Relaxed structures: F-43m AgI(110) on F-43m InP(110)

3 cells of AgI(110) on 4 of InP(110), with [1-1-2] along [1-10]; the film is strained by +4.4% and +4.4% in the plane and −5.5% along its normal. The learned potential PET-MAD placed the film on the substrate, for up to three pairs of terminations. DFT then relaxed up to 6 Å on each side of the interface, with the rest of the substrate held and the rest of the film rigid, and the same atoms of each slab alone.

The interface (24 Ag, 24 I, 44 In and 44 P atoms), relaxed in r2SCAN+rVV10:
136
Lattice="8.3241 0 0 0 11.772 0 0 0 51.84" pbc="T T F"
P 2.079 4.235 6.772
P 6.241 4.235 6.772
P 2.079 10.121 6.772
P 6.241 10.121 6.772
In 4.16 5.468 7.433
In 8.322 5.468 7.433
In 4.16 11.354 7.433
In 8.322 11.354 7.433
In 2.084 2.93 8.993
In 6.246 2.93 8.993
In 2.084 8.816 8.993
In 6.246 8.816 8.993
P 0.002 1.466 9.093
P 4.164 1.466 9.093
P 0.002 7.352 9.093
P 4.164 7.352 9.093
P 2.082 4.383 11.127
P 6.244 4.383 11.127
P 2.082 10.269 11.127
P 6.244 10.269 11.127
In 0.002 5.865 11.187
In 4.164 5.865 11.187
In 0.002 11.752 11.187
In 4.164 11.752 11.187
P 0 1.472 13.233
P 4.162 1.472 13.233
In 2.081 2.943 13.233
In 6.243 2.943 13.233
P 0 7.358 13.233
P 4.162 7.358 13.233
In 2.081 8.829 13.233
In 6.243 8.829 13.233
In 0 0 15.314
In 4.162 0 15.314
P 2.081 4.415 15.314
P 6.243 4.415 15.314
In 0 5.886 15.314
In 4.162 5.886 15.314
P 2.081 10.3 15.314
P 6.243 10.3 15.314
P 0 1.472 17.395
P 4.162 1.472 17.395
In 2.081 2.943 17.395
In 6.243 2.943 17.395
P 0 7.358 17.395
P 4.162 7.358 17.395
In 2.081 8.829 17.395
In 6.243 8.829 17.395
In 0 0 19.476
In 4.162 0 19.476
P 2.081 4.415 19.476
P 6.243 4.415 19.476
In 0 5.886 19.476
In 4.162 5.886 19.476
P 2.081 10.3 19.476
P 6.243 10.3 19.476
P 0 1.472 21.557
P 4.162 1.472 21.557
In 2.081 2.943 21.557
In 6.243 2.943 21.557
P 0 7.358 21.557
P 4.162 7.358 21.557
In 2.081 8.829 21.557
In 6.243 8.829 21.557
In 8.322 0.024 23.631
P 2.104 4.404 23.647
In 0.005 5.854 23.633
In 4.167 5.896 23.631
P 2.059 10.306 23.632
P 6.252 10.321 23.612
In 4.152 -0.001 23.65
P 6.229 4.403 23.651
P 4.175 7.487 25.642
P 8.318 1.565 25.67
In 2.016 8.842 25.722
In 6.329 8.855 25.685
P 4.162 1.414 25.791
In 2.126 2.951 25.755
In 6.187 2.969 25.773
P 8.322 7.28 25.758
In 4.138 5.873 27.543
In 0.054 11.744 27.609
In 8.268 5.62 27.713
In 4.186 11.447 27.673
P 2.139 4.4 27.841
P 2.019 10.203 27.847
P 6.381 10.229 27.794
P 6.099 4.348 27.912
Ag 6.82 8.605 29.482
Ag 5.502 2.862 29.737
Ag 1.549 8.752 29.71
I 0.018 1.778 29.927
Ag 2.624 3.408 29.972
I 4.234 7.306 30.258
I 4.471 0.305 30.472
I 8.31 6.539 30.541
Ag 2.129 1.33 31.957
I 0.846 10.479 32.124
I 4.029 3.601 32.337
Ag 2.694 8.448 32.398
I 7.422 2.268 34.114
Ag 1.75 3.336 34.116
I 1.873 6.192 34.114
Ag 4.524 7.26 34.116
I 4.648 10.116 34.114
Ag 7.299 11.184 34.116
I 3.26 2.268 36.291
Ag 5.912 3.336 36.293
I 6.035 6.192 36.291
Ag 0.362 7.26 36.293
I 0.485 10.116 36.291
Ag 3.137 11.184 36.293
I 7.422 2.268 38.467
Ag 1.75 3.336 38.47
I 1.873 6.192 38.467
Ag 4.524 7.26 38.47
I 4.648 10.116 38.467
Ag 7.299 11.184 38.47
I 3.26 2.268 40.644
Ag 5.912 3.336 40.646
I 6.035 6.192 40.644
Ag 0.362 7.26 40.646
I 0.485 10.116 40.644
Ag 3.137 11.184 40.646
I 7.502 2.231 42.777
I 1.953 6.155 42.777
I 4.728 10.079 42.777
Ag 1.816 3.315 42.926
Ag 4.59 7.239 42.926
Ag 7.365 11.163 42.926
Ag 5.365 3.699 43.893
Ag 8.14 7.623 43.893
Ag 2.591 11.547 43.893
I 3.289 2.228 45.048
I 6.064 6.152 45.048
I 0.514 10.076 45.048

The strained slab of F-43m AgI(110) alone (24 Ag and 24 I atoms), relaxed in r2SCAN+rVV10:
48
Lattice="8.3241 0 0 0 11.772 0 0 0 28.8" pbc="T T F"
I 7.223 1.819 6.781
I 1.667 5.734 6.778
I 4.413 9.649 6.795
Ag 6.399 11.175 8.014
Ag 0.858 3.335 8.068
Ag 3.628 7.233 8.073
Ag 6.121 3.459 8.755
Ag 0.585 7.381 8.754
Ag 3.326 11.308 8.769
I 3.397 2.318 8.949
I 6.175 6.241 8.946
I 0.606 10.162 8.947
I 7.455 2.298 11.088
Ag 1.782 3.366 11.091
I 1.906 6.222 11.088
Ag 4.557 7.29 11.091
I 4.68 10.146 11.088
Ag 7.332 11.214 11.091
I 3.293 2.298 13.265
Ag 5.944 3.366 13.267
I 6.068 6.222 13.265
Ag 0.395 7.29 13.267
I 0.518 10.146 13.265
Ag 3.17 11.214 13.267
I 7.455 2.298 15.441
Ag 1.782 3.366 15.444
I 1.906 6.222 15.441
Ag 4.557 7.29 15.444
I 4.68 10.146 15.441
Ag 7.332 11.214 15.444
I 3.293 2.298 17.618
Ag 5.944 3.366 17.62
I 6.068 6.222 17.618
Ag 0.395 7.29 17.62
I 0.518 10.146 17.618
Ag 3.17 11.214 17.62
I 7.535 2.261 19.751
I 1.986 6.185 19.751
I 4.761 10.109 19.751
Ag 1.849 3.345 19.9
Ag 4.623 7.269 19.9
Ag 7.398 11.193 19.9
Ag 5.398 3.729 20.867
Ag 8.173 7.653 20.867
Ag 2.624 11.577 20.867
I 3.322 2.258 22.022
I 6.096 6.182 22.022
I 0.547 10.106 22.022
